Relaxed structures: Fm-3m Li2Se(111) on P63/mmc SrCuAs(0001)

2 cells of Li2Se(111) on 2 of SrCuAs(0001), with [10-1] along [2-1-10]; the film is strained by +0.8% and +0.8% in the plane and −0.2% along its normal. The learned potential PET-MAD placed the film on the substrate, for up to three pairs of terminations. DFT then relaxed up to 6 Å on each side of the interface, with the rest of the substrate held and the rest of the film rigid, and the same atoms of each slab alone.

The interface (12 As, 12 Cu, 24 Li, 12 Se and 12 Sr atoms), relaxed in r2SCAN+rVV10:
72
Lattice="-2.121 3.6737 0 -6.363 -3.6737 0 0 0 60.48" pbc="T T F"
Sr -6.303 -3.636 7.84
Cu -2.179 -1.258 9.532
As -2.147 1.211 9.518
As -4.235 -2.444 9.657
Cu -6.308 -1.192 9.67
Sr -4.231 0.007 11.701
Sr -0.011 -0.006 11.737
Cu -4.242 -2.449 13.831
As -6.363 -1.225 13.831
As -2.121 -1.225 13.831
Cu -2.121 1.225 13.831
Sr -4.242 0 15.959
Sr 0 0 15.959
As -4.242 -2.449 18.087
Cu -6.363 -1.225 18.087
Cu -2.121 -1.225 18.087
As -2.121 1.225 18.087
Sr -4.242 0 20.215
Sr 0 0 20.215
Cu -4.242 -2.449 22.344
As -6.363 -1.225 22.344
As -2.121 -1.225 22.344
Cu -2.121 1.225 22.344
Sr -4.242 0 24.472
Sr 0 0 24.472
As -4.242 -2.449 26.6
Cu -6.363 -1.225 26.6
Cu -2.121 -1.225 26.6
As -2.121 1.225 26.6
Sr -6.345 -3.66 28.708
Sr -4.245 0.001 28.728
As -2.09 -1.201 30.76
Cu -2.077 1.255 30.833
Cu -4.261 -2.454 30.906
As -6.359 -1.216 30.929
Li -0.076 -0.037 32.19
Sr -4.083 0.097 32.829
Li -6.615 -1.347 34.103
Se -4.385 -2.507 34.749
Se -2.235 1.193 34.911
Li -0.248 -0.11 35.711
Li -4.295 0.012 35.88
Li -4.4 -2.504 37.422
Li -2.213 1.207 37.473
Se -4.374 -0.04 38.336
Se -0.121 -0.033 38.327
Li -6.488 -1.26 39.19
Li -2.246 -1.26 39.19
Li -4.367 -0.035 40.906
Li -0.125 -0.036 40.906
Se -6.488 -1.26 41.764
Se -2.246 -1.26 41.764
Li -4.367 -2.485 42.622
Li -2.246 1.189 42.622
Li -6.488 -1.26 44.338
Li -2.246 -1.26 44.338
Se -4.367 -2.485 45.195
Se -2.246 1.189 45.195
Li -4.367 -0.035 46.053
Li -0.125 -0.036 46.053
Li -4.367 -2.485 47.769
Li -2.246 1.189 47.769
Se -4.364 -0.033 48.609
Se -0.122 -0.033 48.609
Li -6.484 -1.258 49.473
Li -2.242 -1.258 49.473
Li -4.371 -0.037 51.167
Li -0.129 -0.037 51.167
Se -6.485 -1.259 52.057
Se -2.243 -1.259 52.057
Li -4.364 -2.483 52.71
Li -2.243 1.19 52.71

The strained slab of Fm-3m Li2Se(111) alone (24 Li and 12 Se atoms), relaxed in r2SCAN+rVV10:
36
Lattice="-2.121 3.6737 0 -6.363 -3.6737 0 0 0 32" pbc="T T F"
Li -6.473 -1.242 6.777
Li -2.234 -1.243 6.776
Se -4.353 -2.468 7.424
Se -2.233 1.208 7.425
Li -4.351 -0.018 8.305
Li -0.112 -0.02 8.302
Li -4.35 -2.468 10.004
Li -2.227 1.207 10.003
Se -4.351 -0.016 10.865
Se -0.108 -0.017 10.864
Li -6.469 -1.24 11.704
Li -2.227 -1.24 11.704
Li -4.348 -0.015 13.42
Li -0.106 -0.015 13.42
Se -6.469 -1.24 14.278
Se -2.227 -1.24 14.278
Li -4.348 -2.465 15.136
Li -2.227 1.209 15.136
Li -6.469 -1.24 16.852
Li -2.227 -1.24 16.852
Se -4.348 -2.465 17.709
Se -2.227 1.209 17.709
Li -4.348 -0.015 18.567
Li -0.106 -0.015 18.567
Li -4.348 -2.465 20.283
Li -2.227 1.209 20.283
Se -4.345 -0.013 21.123
Se -0.103 -0.013 21.123
Li -6.465 -1.238 21.986
Li -2.223 -1.238 21.986
Li -4.351 -0.017 23.68
Li -0.109 -0.017 23.68
Se -6.466 -1.239 24.57
Se -2.224 -1.239 24.57
Li -4.345 -2.463 25.224
Li -2.224 1.211 25.224
